Relaxed surfaces of InGaSb2 (I-42d)

Miller indices refer to the conventional cell with roughly a = 6.3 Å, c = 12.6 Å. A slab's termination, or an adsorbate's site, needn't be the most stable one. Unless it was free, the lattice is the bulk crystal's, which may come from another functional.

A (110) slab (6 Ga, 6 In and 12 Sb atoms), relaxed in r2SCAN+rVV10:
24
Lattice="7.7085 0 0 -2.5239 7.2836 0 0 0 25.7199" pbc="T T F"
Sb -1.358 6.322 6.864
Sb 3.834 2.912 7.082
In 3.55 0.196 7.792
Ga 6.175 3.885 7.808
Sb 0.163 2.737 9.44
Ga 2.695 3.563 9.403
In -2.412 7.194 9.361
Sb 2.665 6.212 9.676
Sb 3.88 2.587 11.594
In -1.194 3.577 11.79
Sb -1.104 6.4 11.764
Ga 1.424 7.223 11.815
In 2.661 3.577 13.93
Ga -2.43 7.223 13.905
Sb 2.75 6.4 13.956
Sb 0.025 2.587 14.126
Sb -1.189 6.212 16.044
Sb 4.018 2.737 16.28
Ga -1.159 3.563 16.317
In 1.442 7.194 16.359
In 7.404 0.196 17.928
Ga 2.32 3.885 17.912
Sb -0.02 2.912 18.637
Sb 2.496 6.322 18.856

A (102) slab (10 Ga, 10 In and 20 Sb atoms), relaxed in r2SCAN+rVV10:
40
Lattice="6.3219 0 0 0 17.8218 0 0 0 23.4544" pbc="T T F"
Sb 4.685 2.388 6.887
Sb 4.804 6.681 6.985
Sb 4.485 15.583 7.002
Sb 4.603 10.969 7.107
In 5.96 0.034 7.727
Ga 5.974 4.48 7.797
Ga 5.991 8.863 7.843
In 5.978 13.329 7.769
In 3.349 2.221 9.403
In 3.324 6.666 9.419
Ga 3.311 11.121 9.434
Ga 3.343 15.578 9.412
Sb 1.595 4.438 9.549
Sb 1.719 8.991 9.453
Sb 1.869 13.355 9.477
Sb 1.75 17.709 9.562
Sb 4.843 15.684 11.629
Sb 4.994 2.198 11.727
Sb 4.692 11.109 11.727
In 0.106 13.346 11.689
Ga 0.142 17.801 11.681
Ga 0.142 4.417 11.773
Sb 4.843 6.534 11.826
In 0.106 8.872 11.765
Sb 1.75 4.509 13.893
Sb 1.595 17.78 13.905
Ga 3.343 6.64 14.043
Sb 1.869 8.863 13.977
Ga 3.311 11.097 14.02
Sb 1.719 13.227 14.001
In 3.324 15.552 14.035
In 3.349 2.176 14.051
Ga 5.991 13.356 15.611
In 5.96 4.362 15.727
In 5.978 8.89 15.685
Ga 5.974 17.738 15.657
Sb 4.603 11.249 16.347
Sb 4.485 6.635 16.452
Sb 4.804 15.537 16.47
Sb 4.685 2.009 16.567

A (101) slab (12 Ga, 12 In and 24 Sb atoms), relaxed in r2SCAN+rVV10:
48
Lattice="6.3219 0 0 0 14.0613 0 0 0 31.2807" pbc="T T F"
Sb 5.367 12.72 7.435
In 1.844 3.406 8.427
Sb 4.659 7.68 8.374
Sb 1.242 0.315 8.525
In 6.042 10.17 8.476
Ga 3.343 12.81 9.273
Ga 6.015 5.774 9.631
Sb 4.794 3.394 9.753
Sb 2.016 10.576 10.016
Ga 3.328 8.347 10.603
Ga 0.018 1.343 10.694
Sb 1.703 6.322 11.248
Sb 4.711 13.47 11.438
In 3.303 4.113 12.069
In 0.108 11.294 12.055
Sb 4.727 9.11 12.747
Sb 1.486 2.08 12.8
In 0.106 6.993 13.489
In 3.162 14.05 13.677
Sb 4.821 4.831 14.342
Sb 1.606 11.829 14.386
Ga 0.073 2.79 14.93
Ga 3.247 9.802 14.858
Sb 1.837 7.669 15.586
Sb 4.998 0.67 15.695
Ga 3.234 5.55 16.35
Ga 0.086 12.598 16.422
Sb 1.66 3.508 16.939
Sb 4.767 10.571 16.894
In 0.001 8.351 17.604
In 3.267 1.346 17.792
Sb 4.647 6.259 18.481
Sb 1.566 13.29 18.534
In 0.142 4.226 19.211
In 3.269 11.107 19.226
Sb 1.55 8.93 19.843
Sb 4.864 2.018 20.033
Ga 3.179 6.997 20.587
Ga 0.167 14.053 20.678
Sb 5.177 11.825 21.265
Sb 1.633 4.945 21.528
Ga 2.854 2.565 21.65
Ga 0.182 9.591 22.008
Sb 4.403 8.024 22.756
In 2.881 12.231 22.805
Sb 1.498 0.659 22.907
In 5.005 4.933 22.853
Sb 2.206 9.68 23.846

A (116) slab (12 Ga, 12 In and 24 Sb atoms), relaxed in r2SCAN+rVV10 with the first 16 atoms held:
48
Lattice="8.9405 0 0 0 14.8083 0 0 0 24.3361" pbc="T T F"
Ga 0 2.663 10.962
In 4.47 2.663 10.962
Ga 2.235 10.067 10.962
In 6.705 10.067 10.962
Sb 4.572 5.446 11.392
Sb 6.603 12.85 11.392
Sb 8.838 5.261 11.479
Sb 2.337 12.665 11.479
In 2.235 6.019 12.857
Ga 6.705 6.019 12.857
In 0 13.423 12.857
Ga 4.47 13.423 12.857
Sb 0.102 1.397 13.288
Sb 2.133 8.802 13.288
Sb 4.368 1.212 13.375
Sb 6.808 8.617 13.375
Sb 6.582 6.422 7.31
Sb 4.594 13.826 7.31
Sb 2.313 6.212 7.436
Sb 8.863 13.616 7.436
In 5.759 3.819 7.8
In 5.417 11.223 7.8
Ga 3.08 3.814 7.953
Ga 8.095 11.218 7.953
In 8.879 6.536 8.928
In 2.296 13.941 8.928
Ga 4.481 6.71 8.955
Ga 6.695 14.115 8.955
Sb 2.118 1.97 9.541
Sb 0.117 9.374 9.541
Sb 6.823 1.893 9.594
Sb 4.353 9.297 9.594
Ga 2.181 1.721 14.833
In 6.733 1.874 14.841
Ga 0.054 9.125 14.833
In 4.443 9.278 14.841
Sb 2.265 4.382 15.226
Sb 8.911 11.786 15.226
Sb 6.528 4.773 15.256
Sb 4.648 12.177 15.256
Ga 4.238 5.805 16.137
Ga 6.937 13.209 16.137
In 0.047 5.772 16.208
In 2.188 13.176 16.208
Sb 7.508 0.645 17.322
Sb 1.466 0.818 17.28
Sb 3.668 8.049 17.322
Sb 0.769 8.222 17.28
